Relaxed structures: P41212 SiO2(100) on I-42d CuGaSe2(101)

3 cells of SiO2(100) on 3 of CuGaSe2(101), with [001] along [11-1]; the film is strained by +2.9% and −1.0% in the plane and +0.0% along its normal. The learned potential PET-MAD placed the film on the substrate, for up to three pairs of terminations. DFT then relaxed up to 6 Å on each side of the interface, with the rest of the substrate held and the rest of the film rigid, and the same atoms of each slab alone.

The strained slab of P41212 SiO2(100) alone (96 O and 48 Si atoms), relaxed in r2SCAN+rVV10:
144
Lattice="-2.7971 6.1885 0 -13.9858 -6.1885 0 0 0 34.56" pbc="T T F"
O -11.46 0.629 6.718
O -6.463 2.752 6.844
O -3.062 2.703 8.109
Si -11.519 0.336 8.195
Si -6.699 2.409 8.296
O -7.931 1.226 8.62
O -12.735 -0.814 8.655
O -10.147 -0.38 8.942
O -14.769 -2.591 9.139
Si -8.668 0.028 9.231
O -5.436 1.73 9.181
Si -2.432 3.755 9.179
O -11.854 1.498 9.321
O -2.657 5.356 9.346
Si -13.333 -2.026 9.375
Si -3.883 1.925 9.352
O -7.223 3.576 9.36
O -3.203 0.59 9.952
O -7.929 -0.828 10.331
O -12.451 -2.8 10.413
O -3.265 3.068 10.424
Si -12.189 1.672 10.863
Si -7.558 3.666 10.902
Si -2.899 5.793 10.906
O -13.649 -5.025 11.092
O -10.972 -4.827 11.14
O -6.361 -2.786 11.137
O -9.03 -3.006 11.316
Si -12.373 -4.1 11.424
Si -7.746 -2.035 11.421
Si -3.076 -0.096 11.407
O -4.379 5.468 11.41
O -4.328 -1.099 11.54
O -15.831 -1.267 11.779
O -11.331 0.635 11.767
O -6.735 2.581 11.775
O -3.093 0.742 12.785
O -12.409 -3.523 12.921
O -7.725 -1.426 12.904
Si -15.629 -1.714 13.314
Si -10.967 0.348 13.314
Si -6.305 2.411 13.314
O -14.035 -1.523 13.51
O -9.373 0.539 13.51
O -4.711 2.602 13.51
O -11.398 -1.17 13.655
O -6.736 0.893 13.655
O -2.074 2.956 13.655
Si -12.614 -2.214 13.856
Si -7.952 -0.151 13.856
Si -3.29 1.912 13.856
O -16.432 -0.68 14.258
O -11.771 1.383 14.258
O -7.109 3.446 14.258
O -12.62 -2.699 15.394
O -7.958 -0.636 15.394
O -3.296 1.427 15.394
Si -12.156 1.701 15.791
Si -7.494 3.764 15.791
Si -2.832 5.827 15.791
O -10.953 -4.678 15.987
O -6.291 -2.615 15.987
O -1.629 -0.552 15.987
O -13.59 -5.032 16.132
O -8.928 -2.969 16.132
O -4.266 -0.907 16.132
Si -12.374 -3.988 16.332
Si -7.712 -1.925 16.332
Si -3.05 0.138 16.332
O -16.013 -1.395 16.734
O -11.351 0.668 16.734
O -6.689 2.731 16.734
O -12.367 -3.504 17.87
O -7.705 -1.441 17.87
O -3.043 0.622 17.87
Si -15.629 -1.714 18.267
Si -10.967 0.348 18.267
Si -6.305 2.411 18.267
O -14.035 -1.523 18.463
O -9.373 0.539 18.463
O -4.711 2.602 18.463
O -11.398 -1.17 18.608
O -6.736 0.893 18.608
O -2.074 2.956 18.608
Si -12.614 -2.214 18.809
Si -7.952 -0.151 18.809
Si -3.29 1.912 18.809
O -16.432 -0.68 19.211
O -11.771 1.383 19.211
O -7.109 3.446 19.211
O -12.62 -2.699 20.346
O -7.958 -0.636 20.346
O -3.296 1.427 20.346
Si -12.156 1.701 20.743
Si -7.494 3.764 20.743
Si -2.832 5.827 20.743
O -10.953 -4.678 20.939
O -6.291 -2.615 20.939
O -1.629 -0.552 20.939
O -13.59 -5.032 21.085
O -8.928 -2.969 21.085
O -4.266 -0.907 21.085
Si -12.374 -3.988 21.285
Si -7.712 -1.925 21.285
Si -3.05 0.138 21.285
O -16.013 -1.395 21.686
O -11.351 0.668 21.686
O -6.689 2.731 21.686
O -12.315 -3.521 22.835
O -7.653 -1.458 22.835
O -2.991 0.604 22.835
Si -15.532 -1.756 23.169
Si -10.87 0.307 23.169
Si -6.209 2.37 23.169
O -13.951 -1.517 23.252
O -9.289 0.546 23.252
O -4.627 2.609 23.252
O -11.334 -1.18 23.575
O -6.672 0.883 23.575
O -2.01 2.946 23.575
Si -12.581 -2.214 23.756
Si -7.92 -0.151 23.756
Si -3.258 1.911 23.756
O -16.201 -0.691 24.222
O -11.539 1.372 24.222
O -6.877 3.435 24.222
O -12.743 -2.62 25.288
O -8.081 -0.558 25.288
O -3.419 1.505 25.288
Si -9.514 -4.054 25.35
Si -4.852 -1.991 25.35
Si -0.19 0.072 25.35
O -10.988 -4.5 25.57
O -6.326 -2.437 25.57
O -1.665 -0.374 25.57
O -13.49 -4.958 26.103
O -8.829 -2.895 26.103
O -4.167 -0.833 26.103
Si -12.318 -3.758 26.403
Si -7.656 -1.696 26.403
Si -2.994 0.367 26.403
O -12.044 -3.403 27.845
O -7.382 -1.34 27.845
O -2.72 0.723 27.845
